Relaxed point defects in SnSeS3Ba3 (R3m)

Each is one defect in a periodic cell, named by the atoms that it adds and removes. Nearby atoms may have rearranged, and its site needn't be the most stable one. Unless it was free, the lattice is the bulk crystal's, which may come from another functional.

One Se vacancy (Ba24S24Se7Sn8), relaxed in r2SCAN:
63
Lattice="9.161 5.2891 7.3385 -9.161 5.2891 7.3385 0 0 22.0154" pbc="T T T"
Sn 0 0 0.466
S -1.951 1.127 1.792
S 1.951 1.127 1.792
Ba 0 2.585 3.883
Sn -4.579 2.644 4.129
Sn 4.579 2.644 4.129
S -6.531 3.77 5.455
S -2.622 3.767 5.451
S 2.622 3.767 5.451
S 6.531 3.77 5.455
Ba -2.277 1.315 7.5
Ba 2.277 1.315 7.5
Ba -4.577 5.26 7.533
Ba 4.577 5.26 7.533
Sn 0 5.291 7.798
S 0 3.029 9.112
S -1.952 6.415 9.125
S 1.952 6.415 9.125
Se -4.578 2.643 9.412
Se 4.578 2.643 9.412
Ba -6.923 3.997 11.222
Ba -2.271 3.974 11.197
Ba 2.271 3.974 11.197
Ba 6.923 3.997 11.222
Ba 0 7.907 11.202
Sn 0 0 11.473
S -1.952 1.127 12.796
S 1.952 1.127 12.796
S -4.587 5.677 12.79
S 4.587 5.677 12.79
Se 0 5.289 13.084
Ba 0 2.621 14.871
Ba -2.317 6.623 14.872
Ba 2.317 6.623 14.872
Sn -4.579 2.644 15.136
Sn 4.579 2.644 15.136
S -6.538 3.774 16.451
S -2.629 3.772 16.464
S 2.629 3.772 16.464
S 6.538 3.774 16.451
S 0 8.325 16.469
Se 0 0 16.755
Ba -2.313 1.335 18.54
Ba 2.313 1.335 18.54
Ba -4.584 5.268 18.535
Ba 4.584 5.268 18.535
Sn 0 5.291 18.806
S 0 3.037 20.132
S -1.951 6.424 20.128
S 1.951 6.424 20.128
Se -4.581 2.645 20.422
Se 4.581 2.645 20.422
Ba -6.891 3.979 22.21
Ba -2.267 3.984 22.21
Ba 2.267 3.984 22.21
Ba 6.891 3.979 22.21
Ba 0 7.949 22.177
S -4.58 5.68 23.802
S 4.58 5.68 23.802
Se 0 5.292 24.089
Ba -2.306 6.624 25.874
Ba 2.306 6.624 25.874
S 0 8.324 27.473
